LaPtNi3Pd (Imma)

LaPtNi3Pd was derived from LaPtPd4 (Cmmm; itself a constructed crystal) by replacing 75% of the Pd by Ni in an ordered pattern.

The geometry is from r2SCAN (500 eV cutoff) under symmetry constraints. Values from PBEsol and the machine-learned potential MACE-MPA-0 follow a separate relaxation.

Computing times, on virtual CPUs of a shared AMD EPYC server
Method | k-points | One run
r2SCAN | 7×7×7 | 2.5 min on 1 CPU
PBEsol | 7×7×7 | 76 s on 1 CPU
r2SCAN+rVV10 | 7×7×7 | 68 s on 2 CPUs
MACE-MPA-0 | n/a | under 1 s on 1 CPU
One run is the wall time to compute the 12-atom cell from scratch, at fixed geometry with those k-points, plus any analysis of its bands, orbitals and charges, which differs between methods.

The properties listed below are for a state with no moment on Ni. The density of states is a broadened average over interpolated bands, and can be 20% or more from the value at the Fermi level itself.

The crystal is orthorhombic (Imma). Its primitive cell in extended XYZ format, in Å:
12
Lattice="-5.1291 0 0 2.5646 -4.5518 4.0521 2.5646 4.5518 4.0521" pbc="T T T"
Ni 1.282 2.276 2.026
Ni 1.282 -2.276 2.026
Ni 0 2.991 4.052
Ni 2.565 -1.561 4.052
Ni 0 -2.991 4.052
Ni 2.565 1.561 4.052
Pd -1.282 -2.276 2.026
Pd -1.282 2.276 2.026
La 0 0 0
La 0 0 4.052
Pt -2.706 0 2.026
Pt 2.706 0 6.078

Property | r2SCAN | PBEsol | MACE-MPA-0
Formation energy (eV/atom) | −0.468 | −0.461 | −0.483
Volume per atom (Å³) | 15.77 | 15.44 | 16.31
Bulk modulus (GPa) | 159 | 166 | 133
Density of states within 0.4 eV of E_F (states/eV per atom) | 0.98 | 1.04 | n/a
Shear modulus (GPa) | 63 | 68 | 56
Debye temperature from elasticity (K) | 321 | 332 | 303

It has no band gap in r2SCAN, and the states at the Fermi level are mainly Ni d.

At 0 K, PBEsol finds it unstable, with imaginary vibration at the zone centre (down to 29i cm⁻¹).